Relaxed structures from a DFT study of the fcc Ir(111) / 6.9 H atoms per nm² / fcc Ir(111) junction

They can include metastable forms and reference structures, such as a clean host or a free molecule. Learned potentials proposed many of the starting structures, and made any amorphous part.

The stack (H4Ir89), relaxed in r2SCAN under constraints:
93
Lattice="8.1564 0 0 -4.0782 7.0637 0 0 0 33" pbc="T T F"
Ir 0 1.57 6.5
Ir 2.719 1.57 6.5
Ir 5.438 1.57 6.5
Ir -1.359 3.924 6.5
Ir 1.359 3.924 6.5
Ir 4.078 3.924 6.5
Ir -2.719 6.279 6.5
Ir 0 6.279 6.5
Ir 2.719 6.279 6.5
Ir 1.359 0.785 8.72
Ir 4.078 0.785 8.72
Ir 6.797 0.785 8.72
Ir 0 3.139 8.72
Ir 2.719 3.139 8.72
Ir 5.438 3.139 8.72
Ir -1.359 5.494 8.72
Ir 1.359 5.494 8.72
Ir 4.078 5.494 8.72
Ir 0 0 10.919
Ir -1.359 2.355 10.914
Ir 1.358 2.356 10.914
Ir -2.718 4.709 10.914
Ir 0 4.709 10.924
Ir 2.717 4.709 10.914
Ir -1.358 7.061 10.914
Ir 1.358 7.062 10.914
Ir 4.078 2.354 10.95
Ir 0 1.568 13.146
Ir 2.716 1.567 13.146
Ir 5.439 1.568 13.144
Ir 4.078 3.925 13.144
Ir -2.719 6.278 13.146
Ir 2.719 6.278 13.146
Ir -1.363 3.921 13.153
Ir 1.362 3.922 13.153
Ir 0 6.281 13.153
Ir 6.807 0.781 15.35
Ir 4.08 5.502 15.35
Ir 1.352 0.78 15.35
Ir 4.079 0.791 15.372
Ir 0.001 3.13 15.377
Ir 2.726 3.135 15.372
Ir 5.432 3.135 15.372
Ir -1.365 5.497 15.377
Ir 1.369 5.498 15.376
Ir 2.706 0.018 17.577
Ir 5.455 0.016 17.578
Ir 1.37 2.332 17.577
Ir 6.788 2.333 17.577
Ir 4.08 2.354 17.603
Ir 0.001 4.708 17.592
Ir 2.743 4.713 17.578
Ir 5.415 4.71 17.578
H -2.972 6.427 17.636
H 2.979 6.428 17.62
H 0.004 1.275 17.651
H 4.078 7.06 19.097
Ir 2.72 1.567 19.812
Ir 5.441 1.568 19.813
Ir -1.354 3.925 19.818
Ir 1.359 3.924 19.817
Ir 4.081 3.924 19.813
Ir 0.002 6.274 19.817
Ir 0.002 1.618 19.86
Ir -2.673 6.252 19.86
Ir 2.676 6.251 19.861
Ir 1.366 0.785 22.058
Ir 4.082 0.787 22.054
Ir 6.797 0.785 22.059
Ir 0.003 3.145 22.077
Ir 2.725 3.136 22.054
Ir 5.438 3.136 22.053
Ir -1.35 5.489 22.077
Ir 1.357 5.489 22.077
Ir 4.081 5.489 22.059
Ir -1.356 2.352 24.258
Ir 1.362 2.352 24.258
Ir 4.081 2.352 24.258
Ir -2.716 4.707 24.258
Ir 0.003 4.707 24.258
Ir 2.722 4.707 24.258
Ir -4.075 7.062 24.258
Ir -1.356 7.062 24.258
Ir 1.362 7.062 24.258
Ir 0.003 1.568 26.478
Ir 2.722 1.568 26.478
Ir 5.441 1.568 26.478
Ir -1.356 3.922 26.478
Ir 1.362 3.922 26.478
Ir 4.081 3.922 26.478
Ir -2.716 6.277 26.478
Ir 0.003 6.277 26.478
Ir 2.722 6.277 26.478

The stack (H4Ir89), relaxed in r2SCAN under constraints:
93
Lattice="8.1564 0 0 -4.0782 7.0637 0 0 0 33" pbc="T T F"
Ir 0 1.57 6.5
Ir 2.719 1.57 6.5
Ir 5.438 1.57 6.5
Ir -1.359 3.924 6.5
Ir 1.359 3.924 6.5
Ir 4.078 3.924 6.5
Ir -2.719 6.279 6.5
Ir 0 6.279 6.5
Ir 2.719 6.279 6.5
Ir 1.359 0.785 8.72
Ir 4.078 0.785 8.72
Ir 6.797 0.785 8.72
Ir 0 3.139 8.72
Ir 2.719 3.139 8.72
Ir 5.438 3.139 8.72
Ir -1.359 5.494 8.72
Ir 1.359 5.494 8.72
Ir 4.078 5.494 8.72
Ir 1.357 2.355 10.917
Ir 4.079 2.356 10.918
Ir 6.797 2.354 10.922
Ir 0 4.706 10.918
Ir 2.718 4.708 10.923
Ir 5.436 4.706 10.918
Ir -1.36 7.063 10.929
Ir 1.362 7.063 10.918
Ir 4.076 7.063 10.918
Ir 2.719 1.561 13.131
Ir 4.083 3.919 13.15
Ir -2.714 6.28 13.131
Ir -0.007 6.281 13.131
Ir 2.718 6.283 13.15
Ir -0.003 1.568 13.156
Ir 5.438 1.569 13.156
Ir -1.361 3.921 13.156
Ir 1.353 3.919 13.151
Ir 2.719 3.088 15.341
Ir 1.316 5.517 15.341
Ir 4.125 5.519 15.34
Ir 1.365 0.781 15.381
Ir 4.073 0.78 15.382
Ir 6.797 0.782 15.39
Ir 0.001 3.138 15.39
Ir 5.437 3.137 15.39
Ir -1.358 5.498 15.381
H 2.724 4.712 16.108
H 2.715 3.427 17.542
Ir 1.348 2.372 17.623
Ir 4.088 2.371 17.623
Ir 6.795 2.35 17.605
Ir 0.013 4.686 17.623
Ir 5.42 4.687 17.622
H 1.611 5.341 17.555
H 3.819 5.341 17.588
Ir -1.36 7.06 17.613
Ir 1.382 7.058 17.622
Ir 4.053 7.055 17.622
Ir -0.006 1.57 19.829
Ir 2.718 1.573 19.825
Ir 5.445 1.57 19.829
Ir -1.358 3.913 19.829
Ir -2.726 6.27 19.825
Ir 0.006 6.27 19.826
Ir 1.37 3.926 19.851
Ir 4.069 3.924 19.852
Ir 2.718 6.264 19.852
Ir 1.359 0.781 22.057
Ir 4.082 0.782 22.057
Ir 6.798 0.78 22.066
Ir 0.002 3.135 22.066
Ir 2.719 3.135 22.06
Ir 5.438 3.135 22.066
Ir -1.359 5.488 22.057
Ir 1.36 5.489 22.061
Ir 4.079 5.489 22.06
Ir 1.36 2.349 24.261
Ir 4.079 2.349 24.261
Ir 6.797 2.349 24.261
Ir 0 4.704 24.261
Ir 2.719 4.704 24.261
Ir 5.438 4.704 24.261
Ir -1.359 7.058 24.261
Ir 1.36 7.058 24.261
Ir 4.079 7.058 24.261
Ir 0 1.564 26.48
Ir 2.719 1.564 26.48
Ir 5.438 1.564 26.48
Ir -1.359 3.919 26.48
Ir 1.36 3.919 26.48
Ir 4.079 3.919 26.48
Ir -2.718 6.273 26.48
Ir 0 6.273 26.48
Ir 2.719 6.273 26.48

The stack (H4Ir89), relaxed in r2SCAN under constraints:
93
Lattice="8.1564 0 0 -4.0782 7.0637 0 0 0 33" pbc="T T F"
Ir 0 1.57 6.5
Ir 2.719 1.57 6.5
Ir 5.438 1.57 6.5
Ir -1.359 3.924 6.5
Ir 1.359 3.924 6.5
Ir 4.078 3.924 6.5
Ir -2.719 6.279 6.5
Ir 0 6.279 6.5
Ir 2.719 6.279 6.5
Ir 1.359 0.785 8.72
Ir 4.078 0.785 8.72
Ir 6.797 0.785 8.72
Ir 0 3.139 8.72
Ir 2.719 3.139 8.72
Ir 5.438 3.139 8.72
Ir -1.359 5.494 8.72
Ir 1.359 5.494 8.72
Ir 4.078 5.494 8.72
Ir 2.72 0 10.923
Ir -1.36 2.354 10.932
Ir 1.363 2.355 10.916
Ir 4.075 2.355 10.915
Ir 0.003 4.712 10.916
Ir 2.719 4.709 10.923
Ir 5.436 4.711 10.916
Ir 1.359 7.061 10.915
Ir 4.079 7.061 10.916
Ir -0.005 1.572 13.13
Ir 5.442 1.572 13.135
Ir -1.36 3.918 13.13
Ir 2.718 1.569 13.151
Ir 1.356 3.922 13.155
Ir 4.078 3.923 13.156
Ir -2.723 6.276 13.153
Ir 0 6.278 13.151
Ir 2.717 6.279 13.156
Ir 4.113 0.805 15.349
Ir 1.323 0.797 15.364
Ir 6.801 0.789 15.366
Ir -0.003 3.138 15.361
Ir 2.715 3.136 15.368
Ir 5.444 3.141 15.366
Ir -1.367 5.456 15.364
Ir 1.355 5.493 15.368
Ir 4.084 5.497 15.384
H -1.388 7.047 16.192
Ir 5.455 0.014 17.595
H 2.746 1.335 17.6
Ir 1.336 2.333 17.597
Ir -1.353 2.358 17.6
Ir 4.1 2.362 17.595
Ir -2.727 4.734 17.596
Ir -0.03 4.7 17.597
Ir 2.723 4.711 17.6
H -0.189 6.419 17.6
Ir -4.06 7.043 17.596
H -1.388 7.047 19.011
Ir 1.322 0.797 19.831
Ir 4.115 0.806 19.848
Ir 6.801 0.788 19.829
Ir -0.002 3.138 19.835
Ir 2.716 3.136 19.828
Ir 5.442 3.141 19.829
Ir -1.367 5.455 19.831
Ir 1.355 5.492 19.828
Ir 4.085 5.498 19.813
Ir 2.72 1.569 22.05
Ir 1.357 3.922 22.048
Ir 4.078 3.923 22.048
Ir -2.721 6.277 22.049
Ir 0 6.279 22.05
Ir 2.718 6.279 22.048
Ir -0.004 1.572 22.072
Ir 5.443 1.572 22.068
Ir -1.359 3.919 22.072
Ir 0.001 0 24.255
Ir 2.72 0 24.255
Ir 5.438 0 24.255
Ir -1.359 2.355 24.255
Ir 1.36 2.355 24.255
Ir 4.079 2.355 24.255
Ir -2.718 4.709 24.255
Ir 0.001 4.709 24.255
Ir 2.72 4.709 24.255
Ir 1.36 0.785 26.475
Ir 4.079 0.785 26.475
Ir 6.798 0.785 26.475
Ir 0.001 3.139 26.475
Ir 2.72 3.139 26.475
Ir 5.438 3.139 26.475
Ir -1.359 5.494 26.475
Ir 1.36 5.494 26.475
Ir 4.079 5.494 26.475

The stack (H4Ir88), relaxed in r2SCAN under constraints:
92
Lattice="8.1564 0 0 -4.0782 7.0637 0 0 0 33" pbc="T T F"
Ir 0 1.57 6.5
Ir 2.719 1.57 6.5
Ir 5.438 1.57 6.5
Ir -1.359 3.924 6.5
Ir 1.359 3.924 6.5
Ir 4.078 3.924 6.5
Ir -2.719 6.279 6.5
Ir 0 6.279 6.5
Ir 2.719 6.279 6.5
Ir 1.359 0.785 8.72
Ir 4.078 0.785 8.72
Ir 6.797 0.785 8.72
Ir 0 3.139 8.72
Ir 2.719 3.139 8.72
Ir 5.438 3.139 8.72
Ir -1.359 5.494 8.72
Ir 1.359 5.494 8.72
Ir 4.078 5.494 8.72
Ir 5.436 -0.001 10.915
Ir 1.355 2.35 10.946
Ir 4.08 2.355 10.909
Ir 6.795 2.354 10.915
Ir -0.001 4.707 10.91
Ir 2.718 4.708 10.913
Ir 5.435 4.705 10.917
Ir -1.366 7.058 10.94
Ir 4.073 7.061 10.91
Ir -0.007 1.565 13.149
Ir 2.724 1.565 13.138
Ir 5.433 1.565 13.146
Ir 1.355 3.921 13.14
Ir 4.074 3.92 13.148
Ir -2.728 6.276 13.148
Ir -0.004 6.28 13.135
Ir -1.36 3.924 13.151
Ir 2.712 6.273 13.15
Ir 2.723 3.168 15.344
Ir 1.365 5.515 15.338
Ir 1.36 0.791 15.371
Ir 4.083 0.782 15.371
Ir 6.79 0.762 15.371
Ir 0.011 3.146 15.372
Ir 5.438 3.137 15.373
Ir -1.35 5.519 15.377
Ir 4.066 5.503 15.375
H 1.392 5.547 17.105
H 2.71 3.49 17.161
Ir 2.751 0.003 17.566
Ir -1.338 2.328 17.554
Ir 1.345 2.378 17.593
Ir 4.082 2.353 17.573
Ir -0.025 4.729 17.584
Ir 5.414 4.704 17.581
Ir -4.048 7.042 17.56
H 5.456 1.221 17.979
H 2.697 6.227 18.037
Ir 5.444 1.542 19.804
Ir -0.004 1.562 19.772
Ir 2.727 1.57 19.772
Ir -1.351 3.917 19.773
Ir 1.377 3.946 19.774
Ir 4.083 3.927 19.776
Ir -2.719 6.253 19.767
Ir 0.023 6.27 19.771
Ir 2.721 6.255 19.812
Ir 1.37 0.785 22.002
Ir 4.09 0.788 22.003
Ir 6.81 0.79 22.013
Ir 0.013 3.142 22.008
Ir 2.73 3.141 22.004
Ir 5.443 3.143 22.017
Ir -1.345 5.494 22.008
Ir 1.374 5.497 21.999
Ir 4.094 5.492 22.017
Ir 0.01 0 24.204
Ir 2.729 0 24.204
Ir 5.447 0 24.204
Ir -1.35 2.354 24.204
Ir 1.369 2.354 24.204
Ir 4.088 2.354 24.204
Ir -2.709 4.709 24.204
Ir 0.01 4.709 24.204
Ir 2.729 4.709 24.204
Ir 0.01 1.569 26.424
Ir 2.729 1.569 26.424
Ir 5.447 1.569 26.424
Ir -1.35 3.924 26.424
Ir 1.369 3.924 26.424
Ir 4.088 3.924 26.424
Ir -2.709 6.279 26.424
Ir 0.01 6.279 26.424
Ir 2.729 6.279 26.424

The stack (H4Ir90), relaxed in r2SCAN under constraints:
94
Lattice="8.1564 0 0 -4.0782 7.0637 0 0 0 33" pbc="T T F"
Ir 0 1.57 6.5
Ir 2.719 1.57 6.5
Ir 5.438 1.57 6.5
Ir -1.359 3.924 6.5
Ir 1.359 3.924 6.5
Ir 4.078 3.924 6.5
Ir -2.719 6.279 6.5
Ir 0 6.279 6.5
Ir 2.719 6.279 6.5
Ir 1.359 0.785 8.72
Ir 4.078 0.785 8.72
Ir 6.797 0.785 8.72
Ir 0 3.139 8.72
Ir 2.719 3.139 8.72
Ir 5.438 3.139 8.72
Ir -1.359 5.494 8.72
Ir 1.359 5.494 8.72
Ir 4.078 5.494 8.72
Ir -0.001 0 10.921
Ir 2.717 0 10.918
Ir 5.438 0 10.919
Ir -1.36 2.354 10.921
Ir 1.358 2.354 10.921
Ir 4.077 2.353 10.919
Ir -2.719 4.709 10.919
Ir -0.001 4.708 10.918
Ir 2.717 4.709 10.919
Ir 2.717 1.566 13.149
Ir 5.437 1.566 13.149
Ir -1.359 3.925 13.149
Ir 1.355 3.925 13.149
Ir 4.077 3.924 13.14
Ir -2.718 6.279 13.149
Ir -0.002 6.278 13.147
Ir 2.716 6.28 13.149
Ir -0.001 1.569 13.151
Ir 2.69 3.123 15.339
Ir 5.465 3.123 15.338
Ir 4.077 5.526 15.338
Ir 1.363 0.782 15.381
Ir 4.077 0.774 15.37
Ir 6.792 0.782 15.382
Ir -0.001 3.144 15.381
Ir -1.353 5.498 15.371
Ir 1.35 5.499 15.37
H 4.088 3.929 16.599
Ir -0.001 0.041 17.614
Ir -1.325 2.334 17.615
Ir 1.322 2.333 17.613
Ir 4.075 2.279 17.599
Ir -2.655 4.746 17.603
Ir -0.003 4.717 17.624
Ir 2.652 4.745 17.599
Ir -1.354 7.058 17.624
Ir 1.351 7.059 17.623
H 2.76 3.166 18.732
H 5.353 3.163 18.718
H 4.054 5.41 18.721
Ir 2.708 1.533 19.913
Ir 5.449 1.534 19.913
Ir -0.001 1.57 19.891
Ir -1.323 3.933 19.912
Ir 1.322 3.934 19.913
Ir -2.694 6.306 19.912
Ir 0 6.279 19.877
Ir 2.693 6.307 19.913
Ir 4.079 3.925 19.972
Ir 1.359 0.786 22.136
Ir 4.078 0.785 22.135
Ir 6.797 0.785 22.135
Ir 0 3.139 22.136
Ir 2.716 3.138 22.147
Ir 5.44 3.138 22.147
Ir -1.36 5.494 22.135
Ir 1.359 5.494 22.135
Ir 4.078 5.497 22.147
Ir 2.718 0 24.336
Ir 5.437 0 24.336
Ir 8.155 0 24.336
Ir 1.358 2.354 24.336
Ir 4.077 2.354 24.336
Ir 6.796 2.354 24.336
Ir -0.001 4.709 24.336
Ir 2.718 4.709 24.336
Ir 5.437 4.709 24.336
Ir -0.001 1.569 26.556
Ir 2.718 1.569 26.556
Ir 5.437 1.569 26.556
Ir -1.36 3.924 26.556
Ir 1.358 3.924 26.556
Ir 4.077 3.924 26.556
Ir -2.72 6.279 26.556
Ir -0.001 6.279 26.556
Ir 2.718 6.279 26.556

One of the parted halves (HIr36), relaxed in r2SCAN with the first 18 atoms held:
37
Lattice="8.1564 0 0 -4.0782 7.0637 0 0 0 33" pbc="T T F"
Ir -1.357 2.353 24.258
Ir 1.362 2.353 24.258
Ir 4.081 2.353 24.258
Ir -2.716 4.707 24.258
Ir 0.003 4.707 24.258
Ir 2.722 4.707 24.258
Ir -4.075 7.062 24.258
Ir -1.357 7.062 24.258
Ir 1.362 7.062 24.258
Ir 0.003 1.568 26.478
Ir 2.722 1.568 26.478
Ir 5.44 1.568 26.478
Ir -1.357 3.922 26.478
Ir 1.362 3.922 26.478
Ir 4.081 3.922 26.478
Ir -2.716 6.277 26.478
Ir 0.003 6.277 26.478
Ir 2.722 6.277 26.478
H -1.35 2.357 18.888
Ir 0.044 1.548 19.871
Ir 5.41 1.55 19.872
Ir 2.725 1.574 19.901
Ir 1.379 3.931 19.897
Ir 4.073 3.932 19.898
Ir -1.353 3.967 19.871
Ir -2.715 6.277 19.901
Ir 0.01 6.276 19.901
Ir 2.727 6.264 19.898
Ir 1.36 0.787 22.077
Ir 4.09 0.788 22.076
Ir 6.803 0.789 22.07
Ir 0.002 3.137 22.07
Ir 2.725 3.139 22.075
Ir 5.448 3.137 22.07
Ir -1.354 5.488 22.077
Ir 1.366 5.493 22.075
Ir 4.084 5.494 22.076

One of the parted halves (Ir54), relaxed in r2SCAN with the first 18 atoms held:
54
Lattice="8.1564 0 0 -4.0782 7.0637 0 0 0 33" pbc="T T F"
Ir 0 1.57 6.5
Ir 2.719 1.57 6.5
Ir 5.438 1.57 6.5
Ir -1.359 3.924 6.5
Ir 1.359 3.924 6.5
Ir 4.078 3.924 6.5
Ir -2.719 6.279 6.5
Ir 0 6.279 6.5
Ir 2.719 6.279 6.5
Ir 1.359 0.785 8.72
Ir 4.078 0.785 8.72
Ir 6.797 0.785 8.72
Ir 0 3.139 8.72
Ir 2.719 3.139 8.72
Ir 5.438 3.139 8.72
Ir -1.359 5.494 8.72
Ir 1.359 5.494 8.72
Ir 4.078 5.494 8.72
Ir 0.005 0 10.92
Ir 2.724 0 10.92
Ir 5.442 -0.001 10.92
Ir -1.355 2.354 10.92
Ir 1.364 2.354 10.92
Ir 4.084 2.354 10.92
Ir -2.714 4.709 10.92
Ir 0.006 4.709 10.92
Ir 2.724 4.709 10.92
Ir 0.008 1.569 13.153
Ir 2.727 1.569 13.153
Ir 5.445 1.569 13.153
Ir -1.351 3.923 13.153
Ir 1.367 3.924 13.153
Ir 4.087 3.924 13.153
Ir -2.711 6.278 13.153
Ir 0.008 6.278 13.153
Ir 2.727 6.278 13.153
Ir 1.371 0.784 15.362
Ir 4.089 0.784 15.362
Ir 6.808 0.784 15.362
Ir 0.011 3.138 15.362
Ir 2.73 3.138 15.362
Ir 5.448 3.138 15.362
Ir -1.348 5.493 15.362
Ir 1.371 5.493 15.362
Ir 4.089 5.493 15.362
Ir 2.731 0 17.531
Ir -1.347 2.354 17.531
Ir 1.371 2.353 17.531
Ir 4.091 2.353 17.532
Ir -2.707 4.708 17.531
Ir 0.013 4.707 17.531
Ir 2.732 4.709 17.531
Ir -4.066 7.062 17.531
Ir 1.372 7.063 17.531

One of the parted halves (H4Ir35), relaxed in r2SCAN with the first 18 atoms held:
39
Lattice="8.1564 0 0 -4.0782 7.0637 0 0 0 33" pbc="T T F"
Ir -1.357 2.353 24.258
Ir 1.362 2.353 24.258
Ir 4.081 2.353 24.258
Ir -2.716 4.707 24.258
Ir 0.003 4.707 24.258
Ir 2.722 4.707 24.258
Ir -4.075 7.062 24.258
Ir -1.357 7.062 24.258
Ir 1.362 7.062 24.258
Ir 0.003 1.568 26.478
Ir 2.722 1.568 26.478
Ir 5.44 1.568 26.478
Ir -1.357 3.922 26.478
Ir 1.362 3.922 26.478
Ir 4.081 3.922 26.478
Ir -2.716 6.277 26.478
Ir 0.003 6.277 26.478
Ir 2.722 6.277 26.478
H 7.898 0.091 18.913
H 1.431 1.194 18.88
H 5.391 4.431 18.915
H -0.972 5.348 18.885
Ir -0.017 1.585 19.839
Ir -1.35 3.895 19.838
Ir 2.797 1.599 19.892
Ir 5.436 1.566 19.895
Ir 1.385 3.937 19.93
Ir 4.035 3.884 19.893
Ir 0.07 6.326 19.892
Ir 2.668 6.256 19.893
Ir 1.366 0.769 22.056
Ir 4.064 0.773 22.081
Ir 6.832 0.775 22.07
Ir 0.002 3.137 22.084
Ir 2.709 3.147 22.107
Ir 5.45 3.17 22.07
Ir -1.367 5.502 22.057
Ir 1.364 5.476 22.107
Ir 4.109 5.508 22.051

One of the parted halves (H3Ir53), relaxed in r2SCAN with the first 18 atoms held:
56
Lattice="8.1564 0 0 -4.0782 7.0637 0 0 0 33" pbc="T T F"
Ir 0 1.57 6.5
Ir 2.719 1.57 6.5
Ir 5.438 1.57 6.5
Ir -1.359 3.924 6.5
Ir 1.359 3.924 6.5
Ir 4.078 3.924 6.5
Ir -2.719 6.279 6.5
Ir 0 6.279 6.5
Ir 2.719 6.279 6.5
Ir 1.359 0.785 8.72
Ir 4.078 0.785 8.72
Ir 6.797 0.785 8.72
Ir 0 3.139 8.72
Ir 2.719 3.139 8.72
Ir 5.438 3.139 8.72
Ir -1.359 5.494 8.72
Ir 1.359 5.494 8.72
Ir 4.078 5.494 8.72
Ir 2.712 0 10.916
Ir -1.36 2.356 10.916
Ir 1.358 2.354 10.922
Ir 4.074 2.356 10.916
Ir -0.004 4.704 10.916
Ir 2.718 4.705 10.916
Ir 5.436 4.708 10.921
Ir -4.078 7.063 10.916
Ir 1.357 7.063 10.951
Ir 5.434 1.573 13.136
Ir -0.011 6.273 13.137
Ir 2.719 6.275 13.136
Ir -0.007 1.566 13.157
Ir 2.72 1.566 13.158
Ir -1.362 3.921 13.157
Ir 1.356 3.928 13.158
Ir 4.071 3.921 13.156
Ir -2.723 6.279 13.157
Ir 4.087 0.774 15.338
Ir 6.78 0.776 15.337
Ir 1.354 5.507 15.339
Ir 1.354 0.76 15.369
Ir -0.025 3.148 15.369
Ir 2.734 3.149 15.367
Ir 5.432 3.167 15.382
Ir -1.39 5.477 15.38
Ir 4.099 5.477 15.382
Ir 2.733 0.034 17.529
Ir 8.131 0.035 17.529
Ir 4.049 2.314 17.53
Ir 6.814 2.316 17.529
Ir 1.357 2.354 17.55
Ir 0.036 4.705 17.529
Ir 2.669 4.705 17.529
Ir 1.356 7.063 17.506
H -1.27 3.866 18.408
H 3.983 3.869 18.401
H -2.726 6.386 18.407

One of the parted halves (HIr36), relaxed in r2SCAN with the first 18 atoms held:
37
Lattice="8.1564 0 0 -4.0782 7.0637 0 0 0 33" pbc="T T F"
Ir -1.357 2.353 24.258
Ir 1.362 2.353 24.258
Ir 4.081 2.353 24.258
Ir -2.716 4.707 24.258
Ir 0.003 4.707 24.258
Ir 2.722 4.707 24.258
Ir -4.075 7.062 24.258
Ir -1.357 7.062 24.258
Ir 1.362 7.062 24.258
Ir 0.003 1.568 26.478
Ir 2.722 1.568 26.478
Ir 5.44 1.568 26.478
Ir -1.357 3.922 26.478
Ir 1.362 3.922 26.478
Ir 4.081 3.922 26.478
Ir -2.716 6.277 26.478
Ir 0.003 6.277 26.478
Ir 2.722 6.277 26.478
H 4.085 2.356 18.886
Ir 5.479 1.548 19.871
Ir 0.005 1.576 19.901
Ir 2.69 1.55 19.872
Ir -1.341 3.932 19.896
Ir 1.353 3.933 19.898
Ir 4.083 3.968 19.871
Ir -2.71 6.276 19.901
Ir 0.006 6.265 19.898
Ir 2.722 6.278 19.901
Ir 1.37 0.788 22.075
Ir 4.084 0.79 22.07
Ir 6.797 0.788 22.077
Ir 0.005 3.14 22.075
Ir 2.728 3.137 22.07
Ir 5.439 3.137 22.07
Ir -1.354 5.494 22.075
Ir 1.364 5.494 22.076
Ir 4.083 5.488 22.077

One of the parted halves (H4Ir53), relaxed in r2SCAN with the first 18 atoms held:
57
Lattice="8.1564 0 0 -4.0782 7.0637 0 0 0 33" pbc="T T F"
Ir 0 1.57 6.5
Ir 2.719 1.57 6.5
Ir 5.438 1.57 6.5
Ir -1.359 3.924 6.5
Ir 1.359 3.924 6.5
Ir 4.078 3.924 6.5
Ir -2.719 6.279 6.5
Ir 0 6.279 6.5
Ir 2.719 6.279 6.5
Ir 1.359 0.785 8.72
Ir 4.078 0.785 8.72
Ir 6.797 0.785 8.72
Ir 0 3.139 8.72
Ir 2.719 3.139 8.72
Ir 5.438 3.139 8.72
Ir -1.359 5.494 8.72
Ir 1.359 5.494 8.72
Ir 4.078 5.494 8.72
Ir 0 0 10.914
Ir 2.714 0.001 10.917
Ir 5.437 0 10.95
Ir -1.359 2.357 10.916
Ir 1.358 2.356 10.923
Ir 4.076 2.357 10.917
Ir -0.002 4.705 10.916
Ir 2.718 4.707 10.914
Ir 5.436 4.71 10.92
Ir 5.436 1.575 13.135
Ir -0.009 6.275 13.136
Ir 2.722 6.277 13.136
Ir -0.003 1.568 13.158
Ir 2.723 1.567 13.154
Ir -1.36 3.924 13.155
Ir 1.359 3.929 13.159
Ir 4.074 3.922 13.156
Ir -2.72 6.281 13.157
Ir 4.094 0.775 15.338
Ir 6.784 0.775 15.341
Ir 1.362 5.51 15.343
Ir 1.353 0.759 15.367
Ir -0.025 3.153 15.366
Ir 2.739 3.155 15.364
Ir 5.434 3.169 15.379
Ir -1.387 5.481 15.376
Ir 4.097 5.482 15.381
Ir 2.74 0.036 17.527
Ir 5.406 0.02 17.527
Ir 0.009 0.066 17.55
Ir -1.352 2.342 17.524
Ir 4.055 2.316 17.528
Ir 1.352 2.362 17.537
Ir 0.014 4.709 17.525
Ir 2.666 4.667 17.55
H 3.963 3.849 18.437
H -1.295 3.885 18.409
H -2.714 6.422 18.441
H 2.775 6.244 18.546

One of the parted halves (Ir36), relaxed in r2SCAN with the first 18 atoms held:
36
Lattice="8.1564 0 0 -4.0782 7.0637 0 0 0 33" pbc="T T F"
Ir -1.357 2.353 24.258
Ir 1.362 2.353 24.258
Ir 4.081 2.353 24.258
Ir -2.716 4.707 24.258
Ir 0.003 4.707 24.258
Ir 2.722 4.707 24.258
Ir -4.075 7.062 24.258
Ir -1.357 7.062 24.258
Ir 1.362 7.062 24.258
Ir 0.003 1.568 26.478
Ir 2.722 1.568 26.478
Ir 5.44 1.568 26.478
Ir -1.357 3.922 26.478
Ir 1.362 3.922 26.478
Ir 4.081 3.922 26.478
Ir -2.716 6.277 26.478
Ir 0.003 6.277 26.478
Ir 2.722 6.277 26.478
Ir 0.004 1.568 19.896
Ir 2.723 1.568 19.896
Ir 5.441 1.568 19.896
Ir -1.355 3.922 19.896
Ir 1.363 3.922 19.896
Ir 4.082 3.923 19.896
Ir -2.715 6.277 19.896
Ir 0.003 6.278 19.896
Ir 2.723 6.277 19.895
Ir 1.363 0.783 22.073
Ir 4.082 0.783 22.073
Ir 6.801 0.783 22.073
Ir 0.004 3.138 22.073
Ir 2.723 3.138 22.073
Ir 5.441 3.138 22.073
Ir -1.355 5.492 22.073
Ir 1.363 5.492 22.073
Ir 4.082 5.492 22.073

One of the parted halves (H2Ir53), relaxed in r2SCAN with the first 18 atoms held:
55
Lattice="8.1564 0 0 -4.0782 7.0637 0 0 0 33" pbc="T T F"
Ir 0 1.57 6.5
Ir 2.719 1.57 6.5
Ir 5.438 1.57 6.5
Ir -1.359 3.924 6.5
Ir 1.359 3.924 6.5
Ir 4.078 3.924 6.5
Ir -2.719 6.279 6.5
Ir 0 6.279 6.5
Ir 2.719 6.279 6.5
Ir 1.359 0.785 8.72
Ir 4.078 0.785 8.72
Ir 6.797 0.785 8.72
Ir 0 3.139 8.72
Ir 2.719 3.139 8.72
Ir 5.438 3.139 8.72
Ir -1.359 5.494 8.72
Ir 1.359 5.494 8.72
Ir 4.078 5.494 8.72
Ir 0.005 0 10.917
Ir 2.716 0 10.913
Ir -1.357 2.359 10.916
Ir 1.359 2.354 10.921
Ir 4.077 2.358 10.916
Ir -2.717 4.71 10.922
Ir -0.001 4.707 10.914
Ir 2.721 4.707 10.916
Ir 5.438 0 10.952
Ir 5.443 1.579 13.138
Ir 2.73 6.279 13.138
Ir -0.001 1.57 13.157
Ir 2.726 1.57 13.152
Ir -1.354 3.926 13.154
Ir 1.363 3.932 13.152
Ir 4.079 3.925 13.159
Ir -2.715 6.283 13.154
Ir 0.002 6.28 13.154
Ir 4.089 0.775 15.335
Ir 6.788 0.78 15.339
Ir 1.356 5.509 15.335
Ir 1.357 0.764 15.366
Ir -0.02 3.149 15.367
Ir 2.737 3.151 15.363
Ir 5.442 3.174 15.388
Ir -1.387 5.479 15.383
Ir 4.11 5.482 15.389
Ir 8.133 0.027 17.531
Ir 2.74 0.052 17.533
Ir 4.055 2.326 17.495
Ir 6.809 2.321 17.53
Ir 0.055 4.703 17.533
Ir 2.683 4.705 17.495
Ir 1.351 7.06 17.51
Ir 1.38 2.367 17.552
H -1.256 3.869 18.412
H -2.715 6.397 18.414
